Relaxed structures from a DFT study of Si substituting for Co at the coincidence interface of B20 CoSi(001) with bcc Ta(110)

They can include metastable forms and reference structures, such as a clean host or a free molecule. Learned potentials proposed many of the starting structures, and made any amorphous part.

A slab (Co71Si73Ta60, net moment 1.5 μB), relaxed in r2SCAN with the first 39 atoms held:
204
Lattice="8.7644 0 0 -4.3822 13.1466 0 0 0 33.8" pbc="T T F"
Ta 6.814 1.23 13.277
Ta -1.591 9.248 13.339
Ta 3.39 11.872 13.288
Ta 4.036 1.223 13.378
Ta 3.067 3.836 13.383
Ta 2.211 6.533 13.435
Ta 4.35 9.303 13.417
Ta 0.177 3.867 13.487
Ta -0.606 6.578 13.462
Ta 0.454 11.748 13.495
Ta -2.513 11.923 13.483
Ta 1.081 1.313 13.595
Ta 1.364 9.167 13.582
Ta 6.048 3.891 13.677
Ta 5.11 6.6 13.748
Si 2.817 10.682 15.446
Co 3.883 13.135 15.395
Si 2.891 2.192 15.513
Si 7.485 2.252 15.464
Co -0.564 8.584 15.537
Si -1.36 10.786 15.483
Co -0.665 13.049 15.486
Co -0.596 4.449 15.643
Co 3.928 4.419 15.566
Co 3.657 8.494 15.574
Si -1.608 6.481 15.715
Si 2.978 6.429 15.796
Si -2.849 8.643 15.81
Si 1.626 13.064 15.751
Co 5.139 2.089 16.113
Si 1.641 4.307 16.11
Co 5.041 10.828 16.141
Si -2.804 13.02 16.169
Si 1.542 8.58 16.307
Co 0.722 10.879 16.324
Co 0.769 2.182 16.38
Si 5.997 4.259 16.387
Co 0.708 6.452 16.391
Co 5.092 6.525 16.558
Si 3.39 11.807 4.928
Ta -3.49 10.476 6.405
Ta 1.509 13.144 6.397
Ta 3.004 0.01 6.486
Ta 0.179 0.161 6.496
Ta -0.877 2.688 6.517
Ta 2.1 2.659 6.524
Ta 4.999 2.656 6.517
Ta -2.587 7.822 6.531
Ta 0.312 7.816 6.527
Ta 3.279 7.788 6.537
Ta 2.232 10.306 6.506
Ta -0.597 10.451 6.492
Ta 1.208 5.243 6.567
Ta 4.121 5.23 6.572
Ta -1.708 5.253 6.567
Ta 3.998 1.302 8.747
Ta 6.903 1.306 8.712
Ta 4.271 9.163 8.747
Ta -2.45 11.808 8.705
Ta 0.464 11.803 8.699
Ta 3.394 11.802 8.702
Ta 1.099 1.33 8.788
Ta 0.181 3.932 8.821
Ta 3.118 3.932 8.838
Ta 6.033 3.94 8.827
Ta 2.229 6.549 8.836
Ta 5.143 6.548 8.835
Ta -0.703 6.551 8.848
Ta 1.32 9.145 8.811
Ta -1.592 9.169 8.762
Ta -4.324 13.134 11.049
Ta 1.472 13.104 11.024
Ta -0.85 2.604 11.083
Ta 2.069 2.584 11.129
Ta 5.012 2.626 11.148
Ta 1.204 5.244 11.138
Ta 3.252 7.882 11.145
Ta -3.461 10.506 11.074
Ta -0.544 10.513 11.054
Ta 2.362 10.486 11.092
Ta -1.43 13.103 11.061
Ta -1.722 5.215 11.218
Ta 4.156 5.274 11.208
Ta 6.148 7.835 11.152
Ta 0.329 7.884 11.164
Co 7.272 1.151 17.547
Co 2.926 1.186 17.607
Co -1.518 9.893 17.591
Co 2.904 9.938 17.632
Si 3.778 12.169 17.578
Si -0.595 3.413 17.743
Si 3.826 3.376 17.693
Si -0.619 7.779 17.745
Si -0.611 12.157 17.661
Co 2.901 5.479 17.78
Co -1.491 5.571 17.795
Si 3.768 7.795 17.814
Si 5.158 1.189 18.397
Si 5.133 9.98 18.428
Si 0.764 1.192 18.461
Si 0.744 9.972 18.482
Co -2.761 12.104 18.497
Co 1.661 12.098 18.538
Co 1.666 3.323 18.593
Co 6.014 3.323 18.582
Si 0.757 5.582 18.552
Si 5.144 5.581 18.622
Co 1.617 7.734 18.61
Co 6.027 7.739 18.662
Co -0.54 13.028 19.795
Co 3.818 13.031 19.779
Si 2.971 2.006 19.887
Si 7.339 2.006 19.872
Co 3.828 4.236 19.881
Co -0.547 4.251 19.883
Si 2.943 6.412 19.944
Co -0.567 8.68 19.863
Co 3.835 8.681 19.879
Si -1.444 10.802 19.857
Si 2.963 10.806 19.879
Si -1.42 6.423 19.964
Co 0.71 2.056 20.745
Si 1.591 4.203 20.734
Si 5.978 4.198 20.738
Si -2.807 8.625 20.75
Si 1.575 8.61 20.73
Co 0.703 10.855 20.743
Si -2.794 12.981 20.669
Si 1.59 12.986 20.683
Co 5.104 2.062 20.755
Co 0.715 6.462 20.798
Co 5.084 6.471 20.808
Co 5.101 10.86 20.75
Co 2.902 1.141 22.028
Co 7.289 1.143 22.034
Co -1.486 9.939 22.045
Co 2.898 9.936 22.026
Si -0.601 3.383 22.101
Si 3.779 3.383 22.103
Co -1.483 5.536 22.068
Co 2.899 5.535 22.064
Si -0.602 7.793 22.113
Si 3.769 7.794 22.117
Si -0.603 12.167 22.075
Si 3.773 12.157 22.085
Si 0.765 1.199 22.896
Si 5.153 1.199 22.895
Si 0.765 5.595 22.926
Si 5.147 5.591 22.922
Si 0.768 9.979 22.901
Si 5.131 9.993 22.923
Co -2.753 12.118 22.95
Co 1.63 3.345 22.965
Co 6.018 3.346 22.967
Co 1.629 7.748 22.979
Co 6.024 7.753 22.985
Co 1.644 12.104 22.954
Co -0.554 4.281 24.242
Co 3.835 4.278 24.24
Co -0.535 8.678 24.239
Co 3.81 8.668 24.247
Co -0.543 13.044 24.223
Co 3.832 13.035 24.237
Si 2.944 2.032 24.297
Si 7.325 2.029 24.302
Si -1.432 6.431 24.32
Si 2.932 6.42 24.31
Si -1.437 10.814 24.297
Si 2.919 10.764 24.396
Co 0.69 2.062 25.122
Co 5.078 2.062 25.119
Si 1.571 4.214 25.118
Si 5.96 4.217 25.123
Co 0.694 6.457 25.138
Co 5.075 6.453 25.121
Si -2.833 8.643 25.123
Co 0.71 10.821 25.123
Si -2.803 12.978 25.118
Si 1.581 12.972 25.12
Si 1.658 8.669 25.182
Co 5.066 10.844 25.164
Co 2.934 1.135 26.394
Co 7.322 1.142 26.406
Co -1.459 5.53 26.418
Co 2.926 5.503 26.402
Co -1.398 9.905 26.383
Si 3.756 7.761 26.563
Si -0.581 3.375 26.671
Si 3.805 3.363 26.663
Si -0.574 7.767 26.682
Si -0.552 12.142 26.654
Si 3.815 12.129 26.72
Co 1.609 3.306 27.242
Co 5.991 3.319 27.241
Co 1.629 7.673 27.22
Co 5.95 7.738 27.236
Co 1.631 12.112 27.238
Si 0.793 1.142 27.284
Si 5.173 1.152 27.28
Si 0.783 5.511 27.292
Si 5.154 5.519 27.279
Si 0.909 9.899 27.251
Si 5.338 9.949 27.334
Co -2.742 12.093 27.268

A slab (Co71Si73Ta60, net moment 2.4 μB), relaxed in r2SCAN with the first 39 atoms held:
204
Lattice="8.7644 0 0 -4.3822 13.1466 0 0 0 33.8" pbc="T T F"
Ta 6.814 1.23 13.277
Ta -1.591 9.248 13.339
Ta 3.39 11.872 13.288
Ta 4.036 1.223 13.378
Ta 3.067 3.836 13.383
Ta 2.211 6.533 13.435
Ta 4.35 9.303 13.417
Ta 0.177 3.867 13.487
Ta -0.606 6.578 13.462
Ta 0.454 11.748 13.495
Ta -2.513 11.923 13.483
Ta 1.081 1.313 13.595
Ta 1.364 9.167 13.582
Ta 6.048 3.891 13.677
Ta 5.11 6.6 13.748
Si 2.817 10.682 15.446
Co 3.883 13.135 15.395
Si 2.891 2.192 15.513
Si 7.485 2.252 15.464
Co -0.564 8.584 15.537
Si -1.36 10.786 15.483
Co -0.665 13.049 15.486
Co -0.596 4.449 15.643
Co 3.928 4.419 15.566
Co 3.657 8.494 15.574
Si -1.608 6.481 15.715
Si 2.978 6.429 15.796
Si -2.849 8.643 15.81
Si 1.626 13.064 15.751
Co 5.139 2.089 16.113
Si 1.641 4.307 16.11
Co 5.041 10.828 16.141
Si -2.804 13.02 16.169
Si 1.542 8.58 16.307
Co 0.722 10.879 16.324
Co 0.769 2.182 16.38
Si 5.997 4.259 16.387
Co 0.708 6.452 16.391
Co 5.092 6.525 16.558
Ta -0.846 2.618 6.53
Ta 2.088 2.629 6.533
Ta 5 2.623 6.531
Ta 1.207 5.245 6.548
Ta 0.322 7.849 6.54
Ta -2.589 7.856 6.545
Ta 3.244 7.857 6.549
Ta -3.473 10.48 6.512
Ta -0.552 10.478 6.516
Ta 2.38 10.5 6.518
Ta -4.352 13.118 6.504
Ta -1.419 13.131 6.51
Ta 1.496 13.141 6.501
Ta -1.716 5.246 6.554
Ta 4.13 5.24 6.558
Ta 1.063 1.302 8.744
Ta 6.898 1.306 8.749
Ta -2.45 11.814 8.743
Ta 0.468 11.802 8.738
Ta 3.978 1.299 8.764
Ta 0.182 3.928 8.794
Ta 3.11 3.935 8.812
Ta 6.023 3.94 8.811
Ta -0.698 6.549 8.825
Ta 2.227 6.555 8.811
Ta 5.152 6.55 8.82
Ta -1.571 9.176 8.78
Ta 1.354 9.173 8.77
Ta 4.276 9.166 8.78
Ta 3.396 11.804 8.752
Ta 1.461 13.112 11.041
Ta 0.066 0.011 11.067
Ta -0.854 2.618 11.086
Ta 2.064 2.586 11.112
Ta 5.007 2.639 11.148
Ta 1.202 5.245 11.127
Ta 3.253 7.87 11.148
Ta -3.452 10.501 11.089
Ta -0.535 10.509 11.072
Ta 2.36 10.469 11.108
Ta -1.434 13.107 11.076
Ta -1.72 5.216 11.205
Ta 4.151 5.276 11.195
Ta 6.152 7.824 11.152
Ta 0.334 7.882 11.151
Co 7.272 1.153 17.548
Co 2.925 1.187 17.608
Co -1.519 9.894 17.591
Co 2.903 9.939 17.632
Si 3.778 12.17 17.578
Si -0.594 3.413 17.744
Si 3.826 3.376 17.695
Si -0.62 7.779 17.744
Si -0.611 12.159 17.661
Co 2.901 5.478 17.78
Co -1.491 5.57 17.794
Si 3.767 7.794 17.813
Si 5.158 1.19 18.398
Si 5.133 9.98 18.427
Si 0.764 1.193 18.461
Si 0.743 9.974 18.48
Co -2.762 12.105 18.497
Co 1.661 12.101 18.535
Co 1.666 3.323 18.595
Co 6.014 3.323 18.584
Si 0.757 5.581 18.553
Si 5.144 5.58 18.622
Co 1.616 7.733 18.609
Co 6.027 7.738 18.66
Co -0.542 13.03 19.796
Co 3.819 13.033 19.779
Si 2.972 2.007 19.89
Si 7.34 2.008 19.875
Co 3.828 4.236 19.883
Co -0.547 4.25 19.886
Si 2.942 6.41 19.944
Co -0.57 8.68 19.86
Co 3.833 8.681 19.876
Si -1.447 10.803 19.856
Si 2.961 10.809 19.876
Si -1.421 6.421 19.965
Co 0.712 2.058 20.748
Si 1.591 4.203 20.738
Si 5.98 4.196 20.742
Si -2.81 8.625 20.747
Si 1.573 8.61 20.724
Co 0.7 10.857 20.737
Co 5.098 10.862 20.747
Si -2.794 12.983 20.67
Si 1.59 12.99 20.682
Co 5.103 2.063 20.757
Co 0.713 6.46 20.799
Co 5.085 6.465 20.806
Co 2.902 1.144 22.033
Co 7.295 1.148 22.037
Co -1.49 9.939 22.043
Co 2.895 9.937 22.02
Si -0.598 3.384 22.109
Si 3.78 3.382 22.109
Co -1.478 5.535 22.073
Co 2.9 5.533 22.066
Si -0.608 7.793 22.108
Si 3.768 7.79 22.106
Si -0.606 12.169 22.074
Si 3.773 12.161 22.083
Si 0.765 1.203 22.901
Si 5.159 1.2 22.898
Si 0.766 5.595 22.933
Si 5.147 5.583 22.919
Si 0.757 9.984 22.886
Si 5.129 9.993 22.919
Co 1.641 12.111 22.943
Co 1.633 3.346 22.976
Co 6.021 3.343 22.975
Co 1.626 7.749 22.973
Co 6.022 7.746 22.982
Co -2.756 12.123 22.951
Co -0.541 8.678 24.234
Co 3.814 8.659 24.227
Co -0.537 13.048 24.224
Co 3.837 13.031 24.244
Si 2.953 2.037 24.308
Si 7.334 2.027 24.315
Co -0.543 4.276 24.258
Co 3.836 4.276 24.251
Si -1.422 6.43 24.32
Si 2.938 6.424 24.306
Si -1.457 10.813 24.29
Si 2.917 10.758 24.362
Co 0.704 2.062 25.14
Co 5.088 2.052 25.136
Si 1.58 4.233 25.128
Si 5.972 4.211 25.132
Co 5.085 6.433 25.108
Co 0.713 6.498 25.14
Si -2.855 8.624 25.122
Si 1.658 8.693 25.141
Co 0.683 10.835 25.093
Si 1.589 12.947 25.128
Si -2.79 12.986 25.11
Co 5.06 10.84 25.172
Co 2.958 1.134 26.41
Co 7.314 1.114 26.416
Co -1.426 5.531 26.428
Co 2.935 5.53 26.415
Co -1.488 9.911 26.384
Si 3.815 7.739 26.6
Si -0.57 3.369 26.676
Si 3.813 3.379 26.659
Si -0.555 7.751 26.689
Si -0.527 12.151 26.671
Si 3.853 12.158 26.707
Co 6 3.304 27.249
Co 5.997 7.699 27.208
Co 1.707 7.894 27.229
Si 0.614 9.903 27.187
Co -2.724 12.11 27.228
Si 5.187 1.109 27.29
Si 0.82 1.151 27.302
Co 1.617 3.336 27.255
Si 5.181 5.52 27.287
Si 0.816 5.594 27.292
Co 1.7 11.934 27.266
Si 5.221 9.94 27.406
Si 2.814 9.877 28.021
